Relaxed structures: MgS0.25Te0.75/Zn0.3125Mg0.6875Te on MgS0.3125Te0.6875(001)

Each layer is strained to the substrate's lattice, and an alloy is one quasirandom cell.

Bulk MgS0.25Te0.75, strained in its (001) plane (16 Mg, 4 S and 12 Te atoms), relaxed in r2SCAN+rVV10:
32
Lattice="8.7681 0 0 0 8.7681 0 0 0 12.5632" pbc="T T T"
Mg 0.027 4.185 0.635
Mg 4.382 4.189 0.651
Mg 0.159 0.207 0.801
Mg 4.193 0.222 0.857
S 2.148 0.116 2.299
Te 6.591 0.09 2.29
Te 2.187 4.299 2.318
Te 6.604 4.297 2.289
Mg 2.187 6.769 3.63
Mg 6.603 6.578 3.839
Mg 2.01 2.03 3.902
Mg 6.766 2.192 4.06
S 0.043 2.166 5.441
Te 4.349 2.188 5.415
Te 4.337 6.602 5.416
Te 0.071 6.586 5.451
Mg 0 0.19 6.933
Mg 0.017 4.174 6.923
Mg 4.385 0.029 7.099
Mg 4.359 4.381 7.088
Te 2.146 0.101 8.683
Te 6.624 0.084 8.691
Te 2.141 4.272 8.704
Te 6.614 4.265 8.707
Mg 2.165 6.577 10.178
Mg 6.601 6.576 10.229
Mg 2.191 2.173 10.523
Mg 6.561 2.138 10.562
S 0.026 2.146 11.815
S 4.347 2.142 11.834
Te 0.026 6.62 11.883
Te 4.357 6.633 11.865

A superlattice of the two layers (39 Mg, 6 S, 42 Te and 9 Zn atoms), relaxed in r2SCAN:
96
Lattice="8.7681 0 0 0 8.7681 0 0 0 38.3901" pbc="T T T"
Mg 8.757 4.371 0.602
Mg 4.399 4.341 0.659
Mg 0.175 0.023 0.817
Mg 4.207 0.07 0.856
S 2.163 0.048 2.321
Te 6.602 0.043 2.313
Te 2.165 4.333 2.298
Te 6.607 4.344 2.324
Mg 2.177 6.746 3.724
Mg 2.012 2.023 3.878
Mg 6.586 6.584 3.923
Mg 6.767 2.183 4.05
S 0.048 2.162 5.445
Te 4.346 2.174 5.411
Te 0.057 6.593 5.524
Te 4.327 6.593 5.497
Mg 0.007 0.209 6.984
Mg 0.03 4.164 6.952
Mg 4.386 0.043 7.144
Mg 4.378 4.34 7.12
Te 2.152 0.115 8.737
Te 6.623 0.106 8.74
Te 2.156 4.279 8.735
Te 6.627 4.265 8.743
Mg 2.182 6.581 10.223
Mg 6.59 6.584 10.258
Mg 2.199 2.197 10.57
Mg 6.572 2.157 10.62
S 0.037 2.164 11.86
S 4.347 2.16 11.888
Te 0.024 6.611 11.91
Te 4.362 6.624 11.925
Mg 0.018 4.191 13.259
Mg 4.359 4.185 13.303
Mg 0.177 0.206 13.378
Mg 4.202 0.229 13.46
S 2.143 0.125 14.899
Te 6.617 0.121 14.873
Te 6.597 4.278 14.931
Te 2.163 4.301 14.978
Mg 2.146 6.8 16.26
Mg 6.595 6.607 16.4
Mg 1.981 2.005 16.554
Mg 6.789 2.166 16.719
Te 4.348 2.105 18.017
Te 4.342 6.692 17.984
S 0.042 2.154 18.135
Te 0.021 6.602 18.073
Zn 0.023 4.223 19.439
Zn 8.758 0.149 19.488
Mg 4.371 4.398 19.526
Zn 4.403 0.019 19.599
Te 2.164 0.016 21.021
Te 6.611 0.067 21.083
Te 6.675 4.295 21.076
Te 2.097 4.362 21.062
Mg 2.187 2.177 22.728
Zn 6.6 2.182 22.688
Mg 2.143 6.584 22.695
Mg 6.626 6.559 22.711
Te 4.47 2.195 24.293
Te 8.698 2.184 24.324
Te 4.372 6.568 24.347
Te 0.013 6.567 24.437
Mg 4.371 0.018 26.022
Mg 4.374 4.361 26.036
Mg 0.003 0.03 26.055
Mg 0.007 4.337 26.071
Te 6.566 4.387 27.72
Te 6.569 8.762 27.695
Te 2.186 0.07 27.765
Te 2.197 4.301 27.787
Zn 2.171 2.174 29.397
Mg 6.587 2.177 29.369
Mg 2.172 6.58 29.402
Mg 6.591 6.588 29.387
Te 4.32 2.137 30.951
Te 0.056 2.199 31.027
Te 4.396 6.641 31.046
Te 8.75 6.565 31.118
Zn 0.004 0.027 32.577
Zn 4.384 0.04 32.562
Mg 4.41 4.358 32.602
Zn 8.752 4.354 32.614
Te 2.201 0.005 34.061
Te 6.572 0.073 34.102
Te 2.132 4.395 34.147
Te 6.647 4.309 34.253
Zn 6.599 2.128 35.788
Mg 2.189 2.178 35.765
Mg 2.205 6.606 35.784
Mg 6.569 6.634 35.814
Te 4.443 2.143 37.373
Te 8.725 2.125 37.386
Te 0.022 6.65 37.459
Te 4.366 6.643 37.513
